Relaxed surfaces of InGa3N4 (I-42m)

Miller indices refer to the conventional cell with roughly a = 4.6 Å, c = 9.2 Å. A slab's termination, or an adsorbate's site, needn't be the most stable one. Unless it was free, the lattice is the bulk crystal's, which may come from another functional.

A (110) slab (12 Ga, 4 In and 16 N atoms), relaxed in r2SCAN with the first 16 atoms held:
32
Lattice="5.6462 0 0 -1.851 5.3342 0 0 0 25.9133" pbc="T T F"
N 4.653 0.707 10.443
Ga 2.823 0 10.56
Ga -0.926 2.667 10.56
N 0.904 3.374 10.677
In 0 0 12.197
N 2.01 0.722 12.197
Ga 1.898 2.667 12.197
N 3.772 3.199 12.197
N 0.904 3.374 13.717
Ga 2.823 0 13.833
Ga -0.926 2.667 13.833
N 4.653 0.707 13.95
Ga 0 0 15.47
N 1.874 0.532 15.47
In 1.898 2.667 15.47
N 3.907 3.389 15.47
N 0.855 3.409 7.126
N 4.633 0.721 7.349
Ga -0.749 2.559 7.509
Ga 1.132 5.203 7.509
Ga 5.638 0.006 8.864
N 1.851 0.551 8.926
In 1.901 2.664 8.866
N 3.882 3.405 8.926
N 4.644 0.713 17.017
Ga -0.924 2.665 17.139
Ga 0.974 5.333 17.139
N 0.894 3.381 17.265
Ga 2.085 2.534 18.512
N 2.002 0.716 18.74
N 3.775 3.208 18.74
In -1.728 5.247 18.665

A (102) slab (21 Ga, 7 In and 28 N atoms), relaxed in r2SCAN:
56
Lattice="4.6291 0 0 0 13.0528 0 0 0 24.3435" pbc="T T F"
N 1.246 1.758 7.246
N 0.91 4.913 7.175
In 0.155 0.012 7.34
N 1.114 8.132 7.346
N 1.166 11.286 7.277
Ga 0.189 3.252 7.522
Ga 0.173 6.562 7.518
Ga 0.204 9.731 7.529
In 2.3 4.891 8.823
N 3.362 9.786 8.787
Ga 2.289 1.602 8.886
N 3.492 3.136 8.931
N 3.506 6.632 8.924
Ga 2.306 8.152 8.873
Ga 2.294 11.413 8.853
N 3.364 13.029 8.962
N 1.041 1.619 10.438
N 1.213 8.034 10.547
N 1.229 11.511 10.524
Ga 4.605 13.027 10.528
Ga 4.605 3.247 10.565
N 1.063 4.861 10.627
Ga 4.612 6.5 10.566
In 4.607 9.778 10.558
N 3.357 6.504 12.068
In 2.283 1.601 12.172
N 3.526 3.341 12.179
Ga 2.281 4.861 12.165
Ga 2.281 8.128 12.172
Ga 2.281 11.395 12.178
N 3.526 12.915 12.164
N 3.357 9.752 12.275
N 1.063 11.394 13.717
Ga 4.605 3.229 13.816
N 1.229 4.745 13.819
In 4.607 6.477 13.785
N 1.213 8.222 13.796
Ga 4.612 9.755 13.778
Ga 4.605 13.008 13.778
N 1.041 1.584 13.906
N 3.492 0.066 15.412
N 3.364 3.227 15.382
N 3.506 9.624 15.419
Ga 2.289 1.601 15.458
Ga 2.294 4.842 15.49
Ga 2.306 8.103 15.47
In 2.3 11.364 15.52
N 3.362 6.47 15.556
Ga 0.204 6.524 16.815
Ga 0.173 9.694 16.826
Ga 0.189 13.003 16.821
In 0.155 3.19 17.003
N 1.114 8.123 16.998
N 1.246 1.445 17.098
N 1.166 4.97 17.066
N 0.91 11.343 17.168

A (111) slab (21 Ga, 7 In and 28 N atoms), relaxed in r2SCAN with the first 20 atoms held:
56
Lattice="6.5466 0 0 -3.2733 9.7661 0 0 0 24.7714" pbc="T T F"
N 0 2.677 10.506
N 3.273 2.598 10.726
In 0 8.669 11.025
Ga 3.273 8.669 11.025
N 1.52 0.051 11.433
N 5.027 0.051 11.433
Ga -1.637 5.953 11.796
Ga 1.637 5.953 11.796
N 3.273 7.011 12.048
N 0 6.933 12.268
In 0 3.237 12.567
Ga 3.273 3.237 12.567
N 1.753 4.386 12.975
N 4.793 4.386 12.975
Ga 1.637 0.522 13.338
Ga 4.91 0.522 13.338
N 3.273 1.58 13.59
N 0 1.501 13.81
Ga 0 7.572 14.109
In 3.273 7.572 14.109
In 3.273 9.612 7.293
N 3.273 3.68 7.364
Ga 1.636 2.793 7.462
Ga 4.911 2.793 7.462
N 0 3.689 7.565
Ga 3.273 0.158 8.195
N 1.663 1.065 8.33
N 4.884 1.065 8.33
N 0 8.08 8.773
Ga -1.648 7.105 8.945
Ga 1.648 7.105 8.945
N 3.273 8.049 9.063
Ga 0 4.312 9.408
In 3.273 4.315 9.435
N -1.513 5.467 9.836
N 1.513 5.467 9.836
Ga 1.606 1.607 10.283
Ga 4.94 1.607 10.283
N -1.523 8.698 14.44
N 1.523 8.698 14.44
Ga 1.619 4.822 14.92
Ga 4.927 4.822 14.92
N 0 5.906 15.107
N 3.273 5.786 15.331
Ga 0 2.144 15.745
In 3.273 2.17 15.836
N 1.508 3.257 15.922
N 5.038 3.257 15.922
N 0 0.411 16.539
Ga -1.655 9.189 16.498
Ga 1.655 9.189 16.498
N 3.273 0.285 16.715
Ga 3.273 6.711 17.012
In 0 6.628 17.151
N -1.751 7.554 17.527
N 1.751 7.554 17.527
